Relaxed structures: amorphous SiO2/HfO2 with an oxide layer of 50% Eu and 50% Lu

Each slab has the added oxide between SiO2 below and HfO2 above. Learned potentials melted, quenched and relaxed it. DFT then relaxed only its middle, for up to 12 steps.

A slab (Eu4Hf24Lu4O108Si24), relaxed in r2SCAN:
164
Lattice="10.5 0 0 0 10.5 0 0 0 30" pbc="T T F"
O 2.996 5.014 5.423
O 5.366 3.873 5.823
O 5.246 6.572 5.763
Si 4.455 5.193 6.125
O 0.257 4.085 6.387
O 7.318 8.254 6.358
Si 1.819 4.564 6.49
O 7.016 1.911 6.562
O 10.146 8.079 6.712
Si 5.887 7.631 6.848
O 3.101 0.407 6.944
O 2.465 3.141 7.011
Si 5.922 2.995 7.083
O 4.772 8.794 7.101
O 1.563 6.036 7.154
Si 8.675 8.676 7.196
O 8.685 10.321 7.244
O 2.119 8.527 7.53
Si 8.118 1.306 7.596
Si 0.922 7.451 7.592
Si 3.167 1.871 7.691
O 9.255 2.443 7.707
Si 3.418 9.474 7.677
O 4.739 2.2 7.84
Si 10.026 3.853 7.84
O 4.248 5.209 7.783
O 6.521 4.073 8.174
O 9.201 5.213 8.241
O 6.17 6.789 8.221
O 8.483 7.932 8.621
Si 5.619 5.339 8.694
O 7.323 1.287 9.011
O 0.644 3.569 8.994
O 2.486 1.594 9.147
Si 9.276 6.598 9.14
O 0.328 7.123 9.086
O 3.622 9.763 9.279
Si 1.675 2.745 9.964
O 5.16 5.14 10.228
Si 6.919 1.994 10.438
O 5.38 2.558 10.461
O 2.869 3.721 10.478
O 8.776 6.075 10.526
O 5.393 8.631 10.768
Si 4.034 9.573 10.833
O 7.836 3.312 10.934
Si 4.447 3.808 10.947
O 0.849 2.018 11.195
O 7.152 0.918 11.598
O 2.951 8.738 11.749
O 4.193 0.381 11.841
Si 8.701 6.509 12.051
O 7.245 7.148 12.222
Si 5.852 7.96 12.161
O 9.881 7.595 12.287
O 10.164 10.368 12.383
Si 0.032 1.461 12.482
Si 8.198 3.555 12.514
O 4.424 3.978 12.531
O 4.784 6.837 12.692
O 8.75 5.075 12.82
O 9.316 2.424 12.899
Lu 2.689 7.161 13.19
Si 10.254 8.911 13.183
O 5.975 9.198 13.2
Eu 6.297 1.002 13.508
O 6.931 3.356 13.531
Eu 2.951 10.294 13.58
O 1.257 8.768 13.724
O 1.025 1.52 13.803
Lu 5.542 5.18 13.809
O 1.411 5.684 13.979
O 9.158 8.802 14.366
O 3.612 8.149 14.924
O 6.527 6.658 15.021
O 3.743 5.463 15.088
O 4.713 0.142 15.212
Si 2.145 5.002 15.202
Lu 6.039 8.77 15.217
O 7.591 0.065 15.288
O 2.069 3.403 15.292
Si 1.309 1.983 15.379
O 2.347 0.785 15.667
Si 8.728 9.494 15.775
O 0.265 2.06 16.588
Hf 3.691 6.976 16.616
O 7.772 8.457 16.644
O 10.082 9.673 16.618
O 1.851 5.754 16.698
Lu 7.532 6.391 16.81
Hf 3.479 10.155 16.848
O 9.396 5.5 16.944
O 4.926 8.629 17.037
O 5.385 5.805 17.221
O 2.283 8.529 17.232
Hf 0.325 5.356 18.185
Hf 0.633 9.2 18.224
O 1.993 0.414 18.285
O 1.647 3.745 18.506
O 4.455 0.215 18.635
Hf 0.555 2.05 18.588
O 9.7 3.624 18.811
O 10.221 7.377 18.818
O 4.176 3.848 18.895
O 3.946 7.072 18.87
O 10.011 0.291 18.95
Eu 5.584 2.156 19.045
Eu 5.637 8.754 19.129
Hf 5.375 5.468 19.158
O 7.02 6.798 19.182
O 6.798 4.101 19.43
O 7.559 9.199 19.94
O 7.43 1.687 20.004
O 1.839 9.007 20.046
O 1.673 5.671 20.137
Hf 2.995 0.289 20.263
O 1.849 1.979 20.315
Hf 2.736 3.856 20.26
Hf 8.716 7.405 20.255
Hf 8.727 0.236 20.446
Hf 8.489 3.583 20.359
Hf 2.788 7.295 20.484
O 4.358 1.874 20.829
O 9.253 5.496 20.785
O 9.725 2.039 20.934
O 4.239 5.534 20.903
O 4.266 9.016 20.875
O 9.767 8.973 20.965
O 3.114 0.264 22.506
O 8.365 0.264 22.495
O 3.115 3.742 22.504
O 8.366 3.741 22.496
O 3.127 7.252 22.501
O 8.378 7.252 22.491
O 0.395 0.254 22.702
O 5.643 0.254 22.701
O 0.395 3.748 22.702
O 5.644 3.748 22.701
O 0.406 7.251 22.692
O 5.654 7.252 22.689
Hf 4.527 2.002 22.992
Hf 9.778 2 22.985
Hf 4.539 5.5 22.983
Hf 9.791 5.499 22.978
Hf 4.538 9.002 22.985
Hf 9.791 9.001 22.977
Hf 1.868 0.252 24.093
Hf 7.122 0.253 24.084
Hf 1.87 3.747 24.091
Hf 7.122 3.747 24.084
Hf 1.876 7.25 24.085
Hf 7.128 7.25 24.077
O 8.423 5.5 24.447
O 8.423 9.004 24.446
O 0.721 2 24.515
O 3.164 2.003 24.473
O 5.973 2.002 24.513
O 8.415 2.002 24.464
O 0.732 5.504 24.509
O 3.173 5.5 24.456
O 5.983 5.505 24.505
O 0.731 8.998 24.508
O 3.172 9.003 24.457
O 5.984 8.999 24.507

A slab (Eu4Hf24Lu4O108Si24), relaxed in r2SCAN:
164
Lattice="10.5 0 0 0 10.5 0 0 0 29" pbc="T T F"
O 10.183 8.895 5.065
O 0.717 1.18 5.288
O 9.416 6.224 5.336
O 10.373 3.712 5.414
O 7.665 4.291 5.686
O 4.187 0.811 5.783
O 5.076 3.48 5.828
Si 9.2 7.764 5.831
Si 0.645 10.102 5.76
O 7.568 8.087 5.885
O 2.205 9.547 5.916
O 2.51 2.918 5.965
Si 9.216 4.729 5.99
Si 0.905 2.618 6.091
O 4.89 8.663 6.238
Si 3.995 2.358 6.357
Si 6.223 4.49 6.434
O 5.842 6.102 6.396
Si 3.746 9.859 6.457
Si 6.169 7.696 6.694
O 10.27 10.38 7.094
O 9.73 7.758 7.366
O 9.373 4.705 7.62
O 0.59 2.769 7.711
O 4.166 2.169 7.977
O 6.368 3.982 7.962
Si 9.988 9.17 8.107
O 3.679 10.112 8.077
O 6.127 0.39 8.259
O 6.428 7.874 8.317
Si 10.389 3.931 8.633
Si 4.596 0.791 8.74
O 0.977 9.071 8.728
O 8.571 9.499 8.785
O 1.077 4.882 9.207
Si 7.363 10.464 9.289
Si 6.342 4.487 9.483
O 7.308 5.775 9.496
O 8.253 1.24 9.654
Si 6.978 7.333 9.767
O 9.611 3.38 9.951
O 4.197 0.894 10.302
O 5.024 4.92 10.35
O 2.026 7.129 10.307
Si 1.397 8.639 10.258
O 6.918 3.303 10.373
Si 8.321 2.55 10.544
O 6.562 9.803 10.504
Si 1.198 5.727 10.589
O 8.209 7.793 10.681
O 5.661 7.359 10.805
O 2.528 9.646 10.917
O 1.541 1.726 10.96
O 10.194 6.158 10.989
Si 2.757 0.803 11.162
O 0.09 8.713 11.199
Si 5.333 5.925 11.632
Si 9.524 7.515 11.591
Eu 4.879 9.351 11.7
O 1.763 4.81 11.805
O 8.518 2.409 12.108
Eu 0.23 2.831 12.523
O 4.046 6.251 12.502
O 6.602 5.607 12.571
O 3.448 0.815 12.655
O 5.951 1.33 13.025
O 9.253 7.406 13.142
O 4.455 3.32 13.546
Hf 2.974 4.738 13.451
O 8.352 10.065 13.482
O 9.602 4.372 13.647
O 5.974 9.363 13.578
Si 4.446 1.694 13.684
Eu 7.543 3.873 13.677
Si 6.906 0.223 13.791
O 1.782 3.298 14.135
Lu 7.507 7.8 14.231
O 10.175 1.582 14.277
O 2.51 6.052 14.815
O 4.155 1.034 15.12
O 7.285 1.061 15.153
Eu 0.089 5.654 15.17
O 8.08 5.946 15.152
Hf 9.313 0.097 15.288
O 5.665 7.726 15.656
Lu 1.058 2.126 15.784
O 0.709 10.282 15.803
O 8.104 8.921 15.921
O 7.087 3.804 16.05
Lu 3.83 6.922 16.304
O 0.189 7.494 16.268
O 1.027 4.15 16.646
Si 7.695 5.236 16.554
O 9.306 1.462 16.873
O 3.096 9.019 16.924
Hf 4.088 0.325 17.082
Lu 7.091 1.961 17.14
O 3.88 4.808 17.085
Hf 6.68 8.507 17.242
Hf 1.03 8.868 17.194
O 6.038 10.389 17.339
O 2.315 1.336 17.366
O 4.974 2.272 17.425
O 9.077 5.003 17.395
O 6.723 6.235 17.368
O 2.378 6.693 17.93
O 9.846 9.72 18.044
Si 4.6 3.71 18.05
Hf 1.937 4.737 18.236
O 4.949 7.834 18.475
O 5.871 4.29 18.796
Hf 9.644 1.196 18.902
O 8.289 2.687 18.927
O 0.521 2.849 18.973
O 7.736 7.946 18.977
O 3.287 3.408 19.055
Hf 9.403 4.322 19.235
O 3.764 0.225 19.3
Hf 6.123 6.237 19.317
O 1.073 8.342 19.326
Hf 2.335 1.598 19.366
Hf 3.062 7.705 19.46
O 0.677 5.347 19.718
Hf 9.402 8.716 19.683
O 0.796 0.424 19.897
O 7.937 5.479 19.922
O 4.145 5.982 19.91
O 8.31 10.498 19.857
O 2.588 1.718 21.463
O 6.087 1.715 21.464
O 9.593 1.72 21.465
O 2.586 6.967 21.462
O 6.09 6.964 21.46
O 9.598 6.97 21.463
O 2.584 4.44 21.66
O 6.087 4.437 21.657
O 9.588 4.44 21.657
O 2.589 9.69 21.663
O 6.088 9.688 21.657
O 9.59 9.69 21.662
Hf 0.839 0.305 21.95
Hf 4.337 0.304 21.948
Hf 7.837 0.302 21.949
Hf 0.837 5.557 21.946
Hf 4.335 5.552 21.942
Hf 7.836 5.552 21.944
Hf 2.584 2.967 23.049
Hf 6.084 2.966 23.049
Hf 9.587 2.969 23.049
Hf 2.588 8.216 23.049
Hf 6.088 8.214 23.047
Hf 9.591 8.218 23.051
O 0.837 1.675 23.422
O 4.336 1.671 23.422
O 7.833 1.671 23.42
O 0.837 6.923 23.422
O 4.339 6.919 23.416
O 7.838 6.921 23.416
O 0.833 4.118 23.475
O 4.336 4.112 23.47
O 7.836 4.113 23.471
O 0.84 9.366 23.479
O 4.339 9.361 23.474
O 7.836 9.362 23.474

A slab (Eu4Hf24Lu4O108Si24), relaxed in r2SCAN:
164
Lattice="10.5 0 0 0 10.5 0 0 0 29" pbc="T T F"
O 1.71 0.561 5.199
O 2.025 3.406 5.327
O 8.828 3.955 5.638
O 2.77 6.049 5.589
O 9.518 6.581 5.579
O 4.935 7.755 5.702
O 2.35 8.626 5.707
O 10.242 9.147 5.673
Si 1.447 2 5.92
O 10.325 1.927 6.043
Si 1.227 9.735 6.043
O 7.623 1.511 6.148
Si 3.375 7.465 6.158
Si 2.111 4.739 6.303
O 7.717 8.217 6.254
Si 8.882 2.516 6.415
Si 9.522 5.212 6.422
Si 9.323 7.994 6.362
Si 6.15 8.318 6.674
O 0.576 4.932 6.801
O 5.924 9.937 6.766
Si 6.875 0.625 7.314
O 2.175 1.933 7.378
O 3.033 4.495 7.599
O 1.116 10.161 7.632
O 8.635 5.38 7.789
O 3.365 7.484 7.783
O 9.944 7.774 7.868
O 8.842 2.826 8.013
O 5.944 7.46 8.054
O 8.086 10.448 8.159
O 5.98 1.523 8.306
Si 1.67 0.915 8.53
Si 8.258 4.146 8.765
Si 4.543 7.228 8.872
O 6.67 3.954 8.988
Si 3.513 4.439 9.104
O 4.288 3.087 9.391
O 2.857 0.404 9.488
O 0.762 1.892 9.52
Si 5.836 2.634 9.5
O 4.356 5.76 9.501
Si 10.174 7.761 9.469
Si 8.176 10.092 9.8
O 1.113 8.325 9.942
O 4.473 8.463 9.904
O 2.166 4.235 9.986
O 8.988 8.705 10.027
O 10.205 6.279 10.179
O 8.832 4.173 10.253
O 6.674 9.816 10.326
Si 1.4 2.954 10.565
O 8.875 0.712 10.778
O 6.093 2.17 10.986
Si 5.339 9.24 11.006
Si 2.946 0.455 11.096
Si 9.819 5.049 11.139
Si 1.777 8.229 11.435
O 4.494 0.131 11.512
O 2.381 1.985 11.545
O 0.412 3.825 11.583
O 2.944 7.194 11.663
O 2.082 9.814 11.786
O 5.588 8.37 12.307
Si 8.825 1.11 12.389
O 5.986 5.312 12.511
O 9.105 5.54 12.504
O 0.669 7.84 12.568
O 8.094 2.55 12.652
Lu 5.965 1.36 12.96
O 7.749 0.067 13.104
O 10.147 0.998 13.304
Eu 4.226 6.412 13.29
Hf 7.21 4.222 13.395
Eu 1.78 3.199 13.693
Si 9.118 6.356 14.002
O 8.698 7.904 13.965
Lu 6.731 8.758 14.032
Si 1.092 7.686 14.138
O 5.872 3.042 14.248
O 5.423 0.014 14.526
O 3.195 4.652 14.475
O 0.186 6.311 14.511
O 2.546 7.334 14.704
O 8.127 5.356 14.763
O 0.709 9.052 14.873
Lu 9.486 10.156 14.924
O 5.583 7.219 14.983
O 2.721 1.912 15.086
O 0.535 3.51 15.426
O 7.577 9.709 15.857
Eu 4.512 3.409 16.138
Lu 1.375 5.427 16.276
Hf 5.839 10.392 16.495
Hf 1.334 2.066 16.584
O 0.178 0.243 16.733
Eu 2.094 9.127 16.807
Hf 5.124 6.999 16.876
O 4.457 8.94 16.922
O 5.998 1.803 17.023
O 0.717 7.322 17.003
O 6.02 5.152 17.094
O 2.457 3.676 17.335
O 3.349 6.163 17.33
O 2.859 0.943 17.52
O 0 5.133 18.045
O 10.413 2.235 18.18
O 6.58 7.436 18.256
O 6.539 10.232 18.447
O 4.62 3.454 18.762
Hf 0.043 7.224 18.85
O 1.081 9.048 18.806
Hf 10.348 0.157 18.85
Hf 6.819 5.29 18.929
O 9.126 8.83 18.872
Hf 6.618 1.843 18.985
O 7.784 3.547 19.01
Hf 3.186 5.069 19.071
Hf 3.171 2.011 19.193
Hf 10.284 3.745 19.379
Hf 7.316 8.827 19.503
O 8.561 6.197 19.647
O 8.472 0.795 19.681
O 1.78 3.667 19.724
O 4.985 5.897 19.69
O 1.655 6.318 19.699
O 1.476 0.948 19.76
O 4.901 1.103 19.753
O 3.276 2.334 21.297
O 6.777 2.342 21.302
O 10.27 2.338 21.291
O 3.285 7.583 21.292
O 6.792 7.59 21.296
O 10.275 7.584 21.287
O 3.281 5.056 21.493
O 6.78 5.062 21.499
O 10.28 5.056 21.489
O 3.283 10.307 21.484
O 6.781 10.312 21.491
O 10.278 10.311 21.481
Hf 1.529 0.923 21.77
Hf 5.031 0.926 21.783
Hf 8.529 0.93 21.776
Hf 1.53 6.169 21.774
Hf 5.031 6.174 21.781
Hf 8.534 6.177 21.778
Hf 3.277 3.585 22.884
Hf 6.778 3.592 22.889
Hf 10.277 3.586 22.881
Hf 3.283 8.837 22.875
Hf 6.786 8.839 22.881
Hf 10.281 8.838 22.871
O 1.522 2.289 23.245
O 1.531 7.541 23.24
O 5.024 2.292 23.258
O 8.53 2.296 23.254
O 1.528 4.732 23.308
O 5.025 4.735 23.313
O 8.53 4.74 23.309
O 5.036 7.542 23.251
O 8.541 7.546 23.253
O 1.532 9.983 23.295
O 5.031 9.983 23.305
O 8.534 9.989 23.303

A slab (Eu4Hf24Lu4O108Si24), relaxed in r2SCAN:
164
Lattice="10.5 0 0 0 10.5 0 0 0 29" pbc="T T F"
O 8.546 9.016 5.075
O 9.991 1.163 5.272
O 8.214 6.169 5.305
O 1.482 3.083 5.701
O 9.409 3.753 5.718
Si 7.879 7.685 5.839
Si 9.007 10.452 5.827
O 6.736 4.058 5.901
O 7.59 0.715 6.044
O 2.165 5.665 5.984
O 6.249 7.796 5.994
Si 10.462 2.546 6.061
Si 8.198 4.75 6.148
O 4.088 3.887 6.321
O 3.49 7.952 6.288
Si 2.477 4.132 6.469
O 5.176 10.099 6.51
Si 4.969 8.501 6.732
Si 5.566 3.624 6.949
Si 2.273 7.023 6.882
O 0.841 7.789 6.931
Si 6.334 0.602 7.062
O 9.816 9.944 7.152
O 5.664 2.043 7.262
O 8.616 7.689 7.276
O 10.492 2.224 7.644
Si 10.016 8.405 7.653
O 8.33 4.993 7.765
O 2.137 4.033 8.053
O 5.89 4.426 8.348
O 4.992 8.235 8.321
O 6.987 0.029 8.427
O 2.608 6.528 8.407
Si 7.31 4.896 9.029
Si 10.2 1.748 9.181
Si 2.6 5.135 9.192
O 10.301 8.444 9.296
O 1.056 0.932 9.469
O 8.902 0.847 9.802
Si 5.444 8.601 9.836
O 6.627 6.139 9.867
Si 7.39 0.201 9.958
O 4.008 5.103 9.99
O 4.48 9.887 9.973
O 10.211 3.05 10.11
O 7.843 3.915 10.171
O 1.399 5.155 10.229
O 6.935 9.134 10.344
O 6.249 1.249 10.567
Si 1.943 0.619 10.762
O 3.392 1.414 10.764
Si 5.231 5.906 10.762
Si 0.392 8.72 10.817
O 1.884 9.472 10.794
Si 4.796 0.617 10.937
O 4.846 7.523 10.942
Si 9.116 3.653 11.166
Si 0.737 5.661 11.579
O 0.659 7.295 11.62
O 9.737 5.088 11.664
O 10.042 9.523 11.934
O 1.259 1.222 12.112
O 5.402 5.221 12.173
O 8.831 2.685 12.372
O 4.885 0.046 12.461
O 1.696 5.148 12.788
O 7.485 10.438 12.831
Lu 9.347 0.805 13.08
Eu 4.004 8.561 13.527
Si 6.156 0.367 13.582
Si 1.918 1.086 13.647
Eu 4.936 3.623 13.63
O 2.284 10.016 13.829
O 6.149 1.907 13.894
O 3.061 2.19 13.986
Eu 0.265 8.525 14.076
O 2.195 7.285 14.153
Si 2.042 5.708 14.303
O 0.639 1.621 14.502
O 5.543 9.904 14.77
O 3.34 4.888 14.875
O 9.307 10.144 14.853
O 0.819 5.143 15.23
O 9.212 7.477 15.227
O 6.171 4.202 15.328
O 4.647 7.599 15.375
Lu 1.729 3.188 15.471
Lu 5.15 5.744 16.337
O 0.585 8.9 16.431
Eu 9.441 5.728 16.522
Hf 9.041 9.156 16.514
Hf 5.23 9.072 16.687
Hf 6.851 3.25 16.997
O 6.785 1.306 17.16
O 7.194 5.831 17.167
O 7.165 8.814 17.18
O 8.868 3.599 17.259
O 3.422 9.778 17.274
O 2.161 3.238 17.393
O 4.916 3.992 17.669
O 5.113 7.337 17.855
O 9.226 7.369 18.043
Hf 1.696 9.055 18.022
O 9.119 0.038 18.07
O 1.725 7.111 18.592
O 5.395 9.809 18.703
O 1.631 0.422 18.777
Hf 7.093 7.044 18.801
Hf 7.088 0.334 18.904
O 0.166 4.992 18.938
O 7.044 3.617 18.985
Hf 1.752 3.626 19.191
Hf 9.02 3.683 19.325
Hf 3.809 0.36 19.355
O 0.186 2.46 19.548
Lu 3.802 7.012 19.457
Hf 10.266 0.456 19.612
O 5.48 1.648 19.573
Hf 5.183 3.777 19.634
Hf 10.356 6.977 19.604
O 0.253 8.952 19.643
O 5.695 5.788 19.739
O 2.997 5.108 19.939
O 8.422 5.688 19.912
O 7.689 8.876 19.91
O 3.083 9.013 19.949
O 8.347 1.694 19.967
O 3.033 2.22 19.974
O 4.222 0.195 21.563
O 9.474 0.197 21.572
O 4.221 3.699 21.565
O 9.471 3.7 21.572
O 4.223 7.197 21.563
O 9.474 7.196 21.57
O 1.695 0.202 21.763
O 6.947 0.204 21.762
O 1.693 3.701 21.76
O 6.946 3.703 21.763
O 1.696 7.201 21.762
O 6.947 7.203 21.765
Hf 2.809 1.953 22.047
Hf 2.81 5.452 22.048
Hf 2.811 8.951 22.048
Hf 8.061 1.953 22.055
Hf 8.061 5.452 22.057
Hf 8.062 8.953 22.056
Hf 5.474 0.201 23.148
Hf 5.474 3.701 23.149
Hf 5.474 7.201 23.15
Hf 0.226 0.201 23.155
Hf 0.226 3.701 23.154
Hf 0.226 7.201 23.154
O 4.179 1.95 23.518
O 9.431 1.953 23.528
O 4.181 5.453 23.52
O 9.431 5.453 23.53
O 4.181 8.949 23.521
O 9.432 8.949 23.529
O 1.372 1.952 23.576
O 6.62 1.952 23.576
O 1.374 5.45 23.575
O 6.621 5.451 23.577
O 1.373 8.953 23.575
O 6.621 8.954 23.576

A slab (Eu4Hf24Lu4O108Si24), relaxed in r2SCAN:
164
Lattice="10.5 0 0 0 10.5 0 0 0 29" pbc="T T F"
O 1.194 2.421 5.239
O 9.444 0.815 5.598
O 1.853 4.984 5.621
O 3.773 2.955 5.664
O 1.628 7.661 5.717
O 3.962 6.274 5.943
O 5.391 8.342 5.873
O 7.312 9.922 5.897
O 5.031 0.62 6.013
Si 2.246 3.444 5.957
O 1.341 10.381 6.018
Si 0.433 1.247 6.061
O 9.752 8.802 6.187
Si 2.404 6.354 6.312
O 6.418 5.698 6.444
Si 0.856 8.887 6.455
Si 5.823 9.786 6.486
Si 8.786 10.09 6.45
Si 4.861 2.137 6.571
O 6.269 3.005 6.583
Si 5.295 6.881 6.586
Si 6.443 4.4 7.436
O 0.125 1.775 7.564
O 2.088 3.343 7.555
O 2.34 6.485 7.941
O 4.353 1.982 8.122
O 1.108 8.76 8.053
O 5.719 9.681 8.115
O 8.699 10.322 8.066
O 5.27 7.155 8.188
O 5.158 4.375 8.431
Si 0.986 2.712 8.544
O 7.704 4.504 8.467
Si 1.553 7.498 8.954
Si 5.941 8.342 9.044
O 0.134 6.69 9.13
Si 4.839 3.017 9.223
O 0.121 3.906 9.191
O 7.52 8.273 9.374
Si 8.436 9.633 9.496
O 6.302 2.532 9.671
O 1.598 2.011 9.86
Si 10.453 5.313 9.921
O 7.464 0.197 10.186
Si 7.835 4.192 10.155
O 2.35 7.948 10.253
O 3.871 3.13 10.445
O 5.013 8.306 10.395
O 9.693 9.363 10.476
O 9.005 5.289 10.644
Si 7.163 1.651 10.741
O 8.42 2.723 10.656
Si 2.584 2.384 11.117
O 0.945 5.622 11.2
Si 3.675 7.782 11.223
O 6.772 4.583 11.441
O 3.63 6.096 11.467
O 2.904 1.099 11.952
O 6.279 1.392 12.041
O 2.181 3.655 12.081
Si 2.329 5.264 12.053
Si 9.635 9.499 12.132
O 9.222 0.46 12.587
O 3.638 8.621 12.573
O 8.542 8.378 12.742
O 0.5 8.817 12.709
Eu 10.09 6.594 12.865
Si 6.955 4.699 13.073
Lu 4.267 0.236 13.206
O 2.026 5.902 13.49
O 7.695 6.083 13.484
O 7.936 3.485 13.69
Eu 7.483 0.906 13.86
O 5.596 4.379 13.971
O 6.019 9.565 14.077
O 5.232 1.696 14.363
Hf 7.327 8.088 14.397
O 10.108 4.682 14.577
Lu 1.501 9.029 14.627
Eu 3.841 5.863 14.862
O 0.089 7.283 14.92
O 3.234 10.193 14.937
Si 8.981 3.547 14.972
Si 5.151 3.097 15.103
O 5.562 7.22 15.1
O 9.11 1.981 15.308
O 8.226 9.8 15.342
O 3.689 3.685 15.484
O 2.784 7.584 15.824
Lu 4.637 8.963 15.884
O 0.558 10.334 16.049
Hf 9.824 6.058 16.148
O 8.138 7.149 16.154
O 6.14 3.08 16.414
O 8.57 4.334 16.36
Hf 9.272 0.305 16.62
O 3.687 5.624 17.447
Eu 2.546 3.55 17.473
O 0.835 5.622 17.481
O 5.971 8.858 17.618
O 3.652 1.643 17.656
O 0.789 2.048 17.683
O 3.482 9.054 17.748
Lu 2.031 0.199 17.83
O 0.973 8.633 17.848
Hf 7.375 3.568 17.936
Hf 2.484 7.272 17.892
O 6.558 5.544 17.989
Hf 7.364 7.525 18.015
O 8.519 1.747 18.057
O 8.753 9.348 18.089
O 9.161 6.893 18.831
O 9.056 4.013 19.065
Hf 10.141 2.172 19.241
Hf 4.919 5.469 19.204
O 3.823 3.747 19.308
Hf 10.212 8.752 19.288
Hf 4.621 1.767 19.382
Hf 10.454 5.408 19.381
O 3.794 7.183 19.447
Hf 4.833 9.087 19.352
O 0.471 0.202 19.577
O 6.288 3.453 19.637
O 3.437 0.156 19.724
O 6.027 0.263 19.75
O 1.014 3.701 19.778
O 1.077 7.105 19.819
O 6.325 7.357 19.804
O 5.059 1.95 21.427
O 10.31 1.952 21.425
O 5.058 5.453 21.425
O 10.308 5.454 21.424
O 5.058 8.951 21.424
O 10.309 8.954 21.423
O 2.337 1.944 21.621
O 7.587 1.946 21.622
O 2.337 5.443 21.62
O 7.587 5.444 21.623
O 2.337 8.945 21.621
O 7.587 8.945 21.62
Hf 1.223 0.195 21.91
Hf 6.474 0.194 21.909
Hf 1.224 3.695 21.909
Hf 6.474 3.696 21.91
Hf 1.225 7.195 21.907
Hf 6.474 7.195 21.909
Hf 3.81 1.944 23.011
Hf 9.061 1.945 23.011
Hf 3.809 5.444 23.01
Hf 9.06 5.445 23.009
Hf 3.81 8.943 23.009
Hf 9.06 8.944 23.009
O 2.665 0.194 23.435
O 5.106 0.196 23.381
O 7.915 0.195 23.433
O 10.356 0.199 23.383
O 2.664 3.693 23.435
O 5.105 3.699 23.382
O 7.915 3.695 23.438
O 10.356 3.7 23.379
O 2.664 7.193 23.433
O 5.105 7.199 23.382
O 7.915 7.194 23.434
O 10.356 7.2 23.38

A slab (Eu4Hf24Lu4O108Si24), relaxed in r2SCAN:
164
Lattice="10.5 0 0 0 10.5 0 0 0 29" pbc="T T F"
O 4.05 3.231 5.138
O 6.595 4.036 5.21
O 1.349 4.02 5.39
O 7.47 6.649 5.401
O 6.12 1.372 5.547
O 3.249 5.728 5.62
O 5.039 7.69 5.556
Si 5.555 2.891 5.722
O 9.084 4.483 5.809
O 6.96 9.418 5.757
Si 2.902 4.169 5.87
Si 7.578 5.099 5.975
Si 6.583 7.89 6.037
O 8.576 0.774 6.229
Si 0.034 3.964 6.375
Si 3.808 7.034 6.385
Si 7.029 0.372 6.483
O 2.605 8.134 6.494
O 0.534 10.145 6.726
O 0.008 2.388 6.762
Si 9.966 0.881 7.039
O 5.448 2.96 7.329
Si 1.488 8.949 7.38
O 2.979 3.756 7.461
O 6.995 5.216 7.51
O 0.316 5.029 7.566
O 6.71 7.757 7.661
O 4.504 6.445 7.758
O 0.514 7.755 7.936
O 6.599 0.377 8.108
Si 6.077 6.374 8.228
Si 4.164 3.02 8.286
O 2.411 9.719 8.466
O 9.461 0.794 8.569
Si 0.559 6.25 8.577
O 3.743 1.508 8.694
O 2.165 6.103 9.116
Si 3.266 0.147 9.437
Si 6.067 0.325 9.624
O 0.095 3.112 9.626
O 4.049 4.021 9.582
O 4.7 9.951 9.728
O 6.202 6.298 9.836
Si 9.621 1.798 9.868
O 10.178 5.796 9.853
O 5.787 1.914 10.015
Si 3.052 5.184 10.152
O 8.249 2.527 10.293
Si 0.162 4.405 10.594
O 2.351 0.303 10.744
O 7.084 10.308 10.777
Si 6.815 2.65 11.037
O 10.286 1.003 11.077
O 1.773 4.623 11.074
O 4.091 5.842 11.249
O 6.418 4.186 11.304
Si 5.757 5.711 11.308
Si 1.099 0.409 11.806
O 9.975 4.355 12.032
O 0.565 9.446 12.274
Si 6.73 0.158 12.381
O 6.787 1.838 12.427
O 9.941 7.016 12.565
O 6.415 6.262 12.681
O 5.213 10.298 12.694
O 1.72 1.228 13.007
Lu 8.408 5.303 13.168
Lu 1.103 5.456 13.151
Si 0.064 8.297 13.272
O 7.808 10.081 13.385
O 1.584 7.65 13.803
Eu 3.647 0.63 13.867
O 8.187 3.579 14.247
O 1.755 3.901 14.256
O 10.017 5.426 14.598
O 9.882 8.723 14.69
O 3.994 8.289 14.772
O 4.372 2.268 15.091
Si 2.441 8.386 15.053
O 2.149 10.027 15.254
Lu 6.381 3.287 15.372
O 4.456 4.921 15.384
Eu 5.646 6.856 15.387
Lu 8.233 10.078 15.375
Eu 10.089 3.37 15.561
Hf 3.029 3.615 15.759
O 7.472 1.501 16.037
O 7.191 5.285 15.965
O 7.143 8.512 16.089
Eu 10.092 6.906 16.193
O 1.62 1.86 16.254
O 1.72 7.795 16.335
Si 1.815 0.342 16.717
O 1.097 4.718 16.65
O 0.576 10.066 17.46
O 6.157 3.298 17.603
O 8.851 3.571 17.672
O 3.028 10.296 17.722
O 3.276 3.729 17.825
O 5.917 6.846 17.794
O 8.522 6.856 17.868
O 8.451 10.267 17.859
O 5.877 10.36 17.904
Hf 7.168 5.096 18.019
Hf 7.089 1.476 18.07
O 0.617 6.876 18.227
O 3.161 6.878 18.177
Hf 7.02 8.629 18.18
Hf 1.927 5.237 18.387
Hf 1.84 8.534 18.38
O 0.29 1.681 19.217
Hf 4.437 3.301 19.445
Hf 4.388 10.484 19.422
Hf 9.798 10.482 19.368
O 5.636 1.67 19.533
Hf 9.706 3.287 19.493
O 5.666 5.014 19.485
Hf 4.634 6.785 19.5
O 0.395 4.885 19.621
Hf 9.627 6.873 19.553
O 5.552 8.604 19.616
O 0.326 8.761 19.708
O 8.301 1.631 19.813
O 3.205 1.632 19.942
O 8.325 5.152 19.858
O 8.285 8.526 19.875
O 3.067 8.783 19.939
O 3.181 5.073 20.016
O 4.245 3.379 21.572
O 9.494 3.38 21.567
O 4.242 6.877 21.566
O 9.492 6.878 21.56
O 4.247 10.382 21.571
O 9.496 10.383 21.564
O 1.714 3.38 21.766
O 6.964 3.377 21.764
O 1.711 6.88 21.755
O 6.962 6.879 21.754
O 1.717 10.382 21.765
O 6.964 10.378 21.762
Hf 8.08 1.629 22.049
Hf 2.828 5.131 22.049
Hf 8.078 5.129 22.043
Hf 2.828 8.629 22.047
Hf 8.078 8.628 22.041
Hf 2.831 1.631 22.056
Hf 0.239 6.879 23.147
Hf 5.491 6.877 23.15
Hf 0.239 3.379 23.155
Hf 5.492 3.378 23.157
Hf 0.242 10.378 23.152
Hf 5.493 10.376 23.156
O 4.194 1.632 23.535
O 9.443 1.631 23.527
O 4.193 5.132 23.527
O 9.441 5.134 23.523
O 4.194 8.627 23.522
O 9.443 8.63 23.517
O 1.385 1.63 23.579
O 6.637 1.626 23.576
O 1.384 5.132 23.573
O 6.636 5.13 23.571
O 1.386 8.626 23.572
O 6.638 8.625 23.572
